Relaxed surfaces of TaTiCo6 (Fm-3m)

Miller indices refer to the conventional cell with roughly a = 7.2 Å. A slab's termination, or an adsorbate's site, needn't be the most stable one. Unless it was free, the lattice is the bulk crystal's, which may come from another functional.

A (111) slab (18 Co, 3 Ta and 3 Ti atoms, net moment 15.4 μB), relaxed in r2SCAN with the first 8 atoms held:
24
Lattice="5.0952 0 0 -2.5476 4.4126 0 0 0 25.3005" pbc="T T F"
Ti 0 0 11.61
Co 2.548 0 11.61
Co -1.274 2.206 11.61
Co 1.274 2.206 11.61
Co 0 1.471 13.69
Ta 2.548 1.471 13.69
Co -1.274 3.677 13.69
Co 1.274 3.677 13.69
Co 0 1.437 7.473
Ti 2.548 1.471 7.499
Co -1.303 3.694 7.473
Co 1.303 3.694 7.473
Co 1.278 0.738 9.519
Co 3.817 0.738 9.519
Ta 0 2.942 9.491
Co 2.548 2.937 9.519
Ti 0 2.942 15.745
Co 1.266 0.731 15.798
Co 3.829 0.731 15.798
Co 2.548 2.95 15.798
Ta 0 0 17.83
Co 2.548 0.019 17.813
Co 1.29 2.197 17.813
Co 3.805 2.197 17.813

A (110) slab (24 Co, 4 Ta and 4 Ti atoms, net moment 21.4 μB), relaxed in r2SCAN with the first 16 atoms held:
32
Lattice="5.0952 0 0 0 7.2057 0 0 0 23.8166" pbc="T T F"
Co 1.274 1.801 9.998
Co 3.821 1.801 9.998
Co 1.274 5.404 9.998
Co 3.821 5.404 9.998
Co 0 0 11.271
Ti 2.548 0 11.271
Co 0 3.603 11.271
Ta 2.548 3.603 11.271
Co 1.274 1.801 12.545
Co 3.821 1.801 12.545
Co 1.274 5.404 12.545
Co 3.821 5.404 12.545
Ta 0 0 13.819
Co 2.548 0 13.819
Ti 0 3.603 13.819
Co 2.548 3.603 13.819
Co 1.352 1.852 7.582
Co 3.744 1.852 7.582
Co 1.352 5.353 7.582
Co 3.744 5.353 7.582
Co 2.548 0 8.623
Co 2.548 3.603 8.609
Ta 0 0 8.721
Ti 0 3.603 8.804
Co 1.292 1.804 15.128
Co 3.804 1.804 15.128
Co 1.292 5.402 15.128
Co 3.804 5.402 15.128
Co 0 0 16.24
Ti 2.548 0 16.207
Co 0 3.603 16.212
Ta 2.548 3.603 16.222

A (100) slab (18 Co, 3 Ta and 3 Ti atoms, net moment 16.4 μB), relaxed in r2SCAN with the first 8 atoms held:
24
Lattice="5.0952 0 0 0 5.0952 0 0 0 23.9071" pbc="T T F"
Co 1.274 1.274 11.053
Co 3.821 1.274 11.053
Co 1.274 3.821 11.053
Co 3.821 3.821 11.053
Ti 0 0 12.854
Co 2.548 0 12.854
Co 0 2.548 12.854
Ta 2.548 2.548 12.854
Co 1.284 1.284 7.444
Co 3.811 1.284 7.444
Co 1.284 3.811 7.444
Co 3.811 3.811 7.444
Co 2.548 0 9.188
Co 0 2.548 9.188
Ta 0 0 9.308
Ti 2.548 2.548 9.353
Co 1.27 1.27 14.681
Co 3.825 1.27 14.681
Co 1.27 3.825 14.681
Co 3.825 3.825 14.681
Co 2.548 0 16.262
Co 0 2.548 16.262
Ta 0 0 16.505
Ti 2.548 2.548 16.537

A (331) slab (42 Co, 7 Ta and 7 Ti atoms, net moment 37.1 μB), relaxed in r2SCAN with the first 20 atoms held:
56
Lattice="5.0952 0 0 2.5476 11.1047 0 0 0 26.4717" pbc="T T F"
Co 2.548 1.169 11.583
Ta 5.095 1.169 11.583
Co 3.821 6.721 11.583
Co 6.369 6.721 11.583
Co 1.274 3.215 12.409
Co 3.821 3.215 12.409
Ti 2.548 8.767 12.409
Co 5.095 8.767 12.409
Ta 2.548 5.26 13.236
Co 5.095 5.26 13.236
Co 3.821 10.813 13.236
Co 6.369 10.813 13.236
Ti 2.548 1.753 14.062
Co 5.095 1.753 14.062
Co 3.821 7.306 14.062
Co 6.369 7.306 14.062
Co 1.274 3.799 14.889
Co 3.821 3.799 14.889
Co 2.548 9.351 14.889
Ta 5.095 9.351 14.889
Co 1.147 2.086 7.468
Co 3.948 2.086 7.468
Ta 2.548 4.052 8.296
Co 5.095 4.05 8.363
Co 3.726 9.751 8.487
Co 6.465 9.751 8.487
Co 5.095 0.706 9
Ti 2.548 0.716 9.144
Co 3.792 6.101 9.077
Co 6.398 6.101 9.077
Co 1.287 2.667 9.947
Co 3.808 2.667 9.947
Co 2.548 8.06 9.851
Ta 5.095 8.104 9.934
Co 2.548 4.702 10.715
Co 3.836 10.218 10.731
Co 6.354 10.218 10.731
Ti 5.095 4.689 10.817
Co 1.272 0.28 15.735
Co 3.823 0.28 15.735
Ti 5.095 5.831 15.683
Co 2.548 5.862 15.759
Ta 5.095 2.341 16.539
Co 2.548 2.36 16.558
Co 3.816 7.905 16.57
Co 6.375 7.905 16.57
Ti 2.548 9.87 17.323
Co 1.284 4.4 17.413
Co 3.811 4.4 17.413
Co 5.095 9.925 17.397
Co 5.095 6.405 18.023
Co 1.315 0.824 18.13
Co 3.78 0.824 18.13
Ta 2.548 6.408 18.07
Co 5.095 2.835 18.886
Ti 2.548 2.946 18.863
